Relaxed point defects in YMgB5O10 (P21/c)

Each is one defect in a periodic cell, named by the atoms that it adds and removes. Nearby atoms may have rearranged, and its site needn't be the most stable one. Unless it was free, the lattice is the bulk crystal's, which may come from another functional.

One interstitial H atom (B20HMg4O40Y4, net moment 1 μB), relaxed in r2SCAN with the lattice free:
69
Lattice="-0.0076 -7.5898 0.0034 -8.583 -0.0086 0.0442 7.9846 -15.1673 -9.3329" pbc="T T T"
B 6.624 -19.71 -9.287
O 2.131 -16.128 -9.242
O 7.594 -20.695 -9.144
B 1.344 -14.939 -8.804
O 3.764 -17.845 -8.6
O 6.536 -15.958 -8.553
B 3.084 -16.654 -8.37
B -0.684 -16.478 -8.315
O 5.993 -19.321 -8.166
Mg 2.879 -19.661 -8.123
O 1.008 -18.754 -8.112
O 2.206 -14.023 -8.074
O 0.231 -15.389 -7.917
O 3.808 -15.776 -7.544
H 2.219 -17.073 -7.231
O -0.775 -17.369 -7.137
B 3.135 -14.571 -7.087
Y -2.081 -13.738 -7.062
B 0.228 -18.404 -6.891
Y 5.45 -17.51 -6.915
O 4.143 -13.538 -6.833
O -0.377 -12.048 -6.44
O 3.131 -11.591 -6.03
O 2.346 -14.925 -5.862
O 1.154 -10.248 -5.885
Mg 0.486 -15.84 -5.826
O -2.615 -15.532 -5.782
B 4.06 -12.672 -5.642
B 0.188 -12.812 -5.452
O -3.16 -12.17 -5.407
O -0.389 -14.039 -5.318
B 2.037 -11.154 -5.146
O -4.226 -9.318 -4.82
O 1.239 -12.346 -4.718
B -3.252 -8.337 -4.673
B 2.646 -14.427 -4.625
O -1.87 -10.4 -4.557
O 3.606 -13.434 -4.478
B -2.661 -11.605 -4.13
O -0.226 -8.719 -3.964
O 2.531 -10.568 -3.882
B -0.82 -9.939 -3.818
B -4.68 -10.07 -3.646
O 2.007 -7.225 -3.515
Mg -1.118 -6.898 -3.453
O -1.791 -12.516 -3.409
O -2.944 -7.844 -3.439
O -3.768 -11.159 -3.25
O -0.27 -10.706 -2.825
O -4.762 -9.188 -2.465
Y -6.064 -5.243 -2.386
B -0.883 -4.368 -2.407
Y 1.46 -9.014 -2.224
B -3.731 -8.171 -2.213
O 0.147 -5.388 -2.159
O -4.35 -6.92 -1.791
O -0.847 -7.369 -1.378
O -2.824 -8.728 -1.216
O -1.673 -4.044 -1.184
Mg -3.509 -3.091 -1.154
O -6.608 -3.439 -1.122
B 0.065 -6.274 -0.982
B -3.794 -6.151 -0.802
O -7.151 -6.789 -0.744
O -4.384 -4.928 -0.664
B -1.958 -7.817 -0.495
O -2.738 -6.606 -0.072
O -8.216 -2.065 -0.149
B -7.262 -3.064 -0.01
